Relaxed structures from a DFT study of the gas-phase oxidative addition Rh(C2H4)Cp + CH3CH2I → Rh(C2H4)(C2H5)CpI

They can include metastable forms and fragments. Learned potentials proposed many of the starting structures.

A free molecule (7 C, 9 H and 1 Rh atoms, singlet), relaxed in ωB97X-D3(BJ):
17
pbc="F F F"
Rh 0.302 -0.303 -0.505
C -1.132 -0.171 -1.98
H -0.676 -0.151 -2.979
H -1.872 0.621 -1.817
C -1.239 -1.422 -1.294
H -0.862 -2.33 -1.785
H -2.062 -1.608 -0.595
C 1.754 1.032 0.637
H 2.678 1.448 0.235
C 1.646 -0.24 1.334
H 2.477 -0.918 1.531
C 0.313 -0.431 1.723
H -0.092 -1.27 2.287
C -0.445 0.673 1.158
H -1.515 0.839 1.296
C 0.489 1.632 0.592
H 0.237 2.601 0.163

A free molecule (7 C, 9 H and 1 Rh atoms, triplet), relaxed in ωB97X-D3(BJ):
17
pbc="F F F"
Rh 0.665 -0.034 -0.077
C 1.79 1.029 -1.569
H 2.262 0.285 -2.221
H 2.469 1.715 -1.05
C 0.441 1.348 -1.719
H -0.16 0.866 -2.496
H 0.046 2.291 -1.328
C -1.587 -0.13 0.43
H -2.346 0.426 -0.121
C -0.886 0.335 1.58
H -1.02 1.299 2.07
C 0.017 -0.695 1.984
H 0.684 -0.659 2.846
C -0.138 -1.796 1.087
H 0.391 -2.748 1.143
C -1.137 -1.448 0.128
H -1.494 -2.08 -0.684

A free molecule (9 C, 14 H, 1 I and 1 Rh atoms, singlet), relaxed in ωB97X-D3(BJ):
25
pbc="F F F"
Rh -0.287 0.138 0.307
C -1.279 1.588 -0.993
H -0.796 2.555 -0.828
H -1.277 1.23 -2.025
C -2.203 1.103 -0.077
H -2.926 0.342 -0.374
H -2.458 1.665 0.825
C -0.351 -1.044 -1.393
H -1.411 -1.181 -1.659
H 0.124 -0.454 -2.195
C 0.339 -2.397 -1.273
H 1.417 -2.3 -1.063
H -0.104 -3.01 -0.475
H 0.245 -2.958 -2.22
C 1.465 1.478 0.352
H 1.667 2.252 -0.388
C 0.801 1.674 1.626
H 0.351 2.603 1.975
C 0.78 0.443 2.289
H 0.301 0.227 3.242
C 1.437 -0.54 1.441
H 1.585 -1.59 1.687
C 1.929 0.135 0.291
H 2.487 -0.311 -0.53
I -1.835 -1.647 1.458

The reactants' complex (9 C, 14 H, 1 I and 1 Rh atoms, singlet), relaxed in ωB97X-D3(BJ):
25
pbc="F F F"
Rh -0.462 0.283 0.628
C -1.172 1.479 -0.923
H -1.355 0.954 -1.868
H -0.565 2.385 -1.038
C -2.141 1.406 0.121
H -2.269 2.257 0.8
H -3.053 0.818 -0.027
C 1.526 -0.414 1.466
H 2.09 -1.268 1.091
C 1.656 0.922 1.04
H 2.338 1.299 0.278
C 0.672 1.693 1.761
H 0.526 2.771 1.677
C 0.046 0.836 2.739
H -0.698 1.138 3.475
C 0.531 -0.468 2.519
H 0.235 -1.366 3.061
C 1.079 -1.718 -2.135
H 1.242 -0.733 -1.67
H 1.575 -1.732 -3.12
H 1.552 -2.481 -1.498
C -0.403 -1.982 -2.303
H -0.624 -2.988 -2.682
H -0.888 -1.242 -2.953
I -1.438 -1.849 -0.438
